Relaxed structures from a DFT study of BF3 adsorbed on Si(100)-(2×1), with one H on each dimer atom

They can include metastable forms and reference structures, such as a clean host or a free molecule. Learned potentials proposed many of the starting structures, and made any amorphous part.

A slab (BF3H24Si56), relaxed in r2SCAN+rVV10 with the first 32 atoms held:
84
Lattice="10.8715 0 0 0 10.8715 0 0 0 27" pbc="T T F"
H 0.806 0.806 5.006
H 6.239 0.804 5
H 1.912 1.912 5.006
H 7.35 1.914 5
H 3.524 3.524 5.006
H 8.957 3.522 5
H 4.63 4.63 5.006
H 10.068 4.632 5
H 0.804 6.239 5
H 6.242 6.242 5.006
H 7.348 7.348 5.006
H 1.914 7.35 5
H 3.522 8.957 5
H 8.959 8.959 5.006
H 4.632 10.068 5
H 10.066 10.066 5.006
Si 0 0 5.928
Si 5.436 0 5.928
Si 2.718 2.718 5.928
Si 8.154 2.718 5.928
Si 0 5.436 5.928
Si 5.436 5.436 5.928
Si 2.718 8.154 5.928
Si 8.154 8.154 5.928
Si 4.077 1.359 7.287
Si 9.513 1.359 7.287
Si 1.359 4.077 7.287
Si 6.795 4.077 7.287
Si 4.077 6.795 7.287
Si 9.513 6.795 7.287
Si 1.359 9.513 7.287
Si 6.795 9.513 7.287
Si 8.131 0.023 8.644
Si 5.459 2.695 8.643
Si 10.848 2.743 8.644
Si 8.178 5.413 8.643
Si 2.694 5.459 8.644
Si 0.023 8.13 8.644
Si 5.413 8.177 8.644
Si 2.741 10.849 8.643
Si 1.359 1.361 9.916
Si 4.076 4.077 9.917
Si 6.797 6.796 9.917
Si 9.512 9.511 9.917
Si 6.795 1.36 10.084
Si 9.515 4.081 10.085
Si 1.357 6.793 10.086
Si 4.076 9.513 10.083
Si 0.001 0 11.229
Si 2.717 2.718 11.234
Si 5.438 5.435 11.23
Si 8.156 8.151 11.237
Si 5.435 -0.001 11.482
Si 8.156 2.721 11.482
Si 10.87 5.438 11.494
Si 2.714 8.155 11.483
Si 9.591 1.284 12.718
Si 4 1.432 12.723
Si 1.431 3.995 12.732
Si 6.722 4.156 12.723
Si 4.157 6.723 12.719
Si 9.437 6.875 12.738
Si 6.87 9.437 12.722
Si 1.28 9.59 12.724
Si 2.212 0.503 13.944
Si 0.506 2.201 13.947
Si 4.939 3.217 13.939
Si 3.24 4.92 13.922
Si 7.643 5.945 13.949
Si 5.942 7.649 13.943
Si 10.359 8.673 13.948
Si 8.656 10.373 13.938
H 2.593 0.123 15.336
H 0.122 2.564 15.341
H 5.308 2.848 15.338
H 2.895 5.303 15.329
H 8.004 5.566 15.347
H 5.557 8.027 15.335
H 10.733 8.326 15.348
H 8.277 10.756 15.33
F 0.095 5.476 15.598
B 0.901 5.5 16.641
F 1.354 6.646 17.09
F 1.187 4.384 17.268
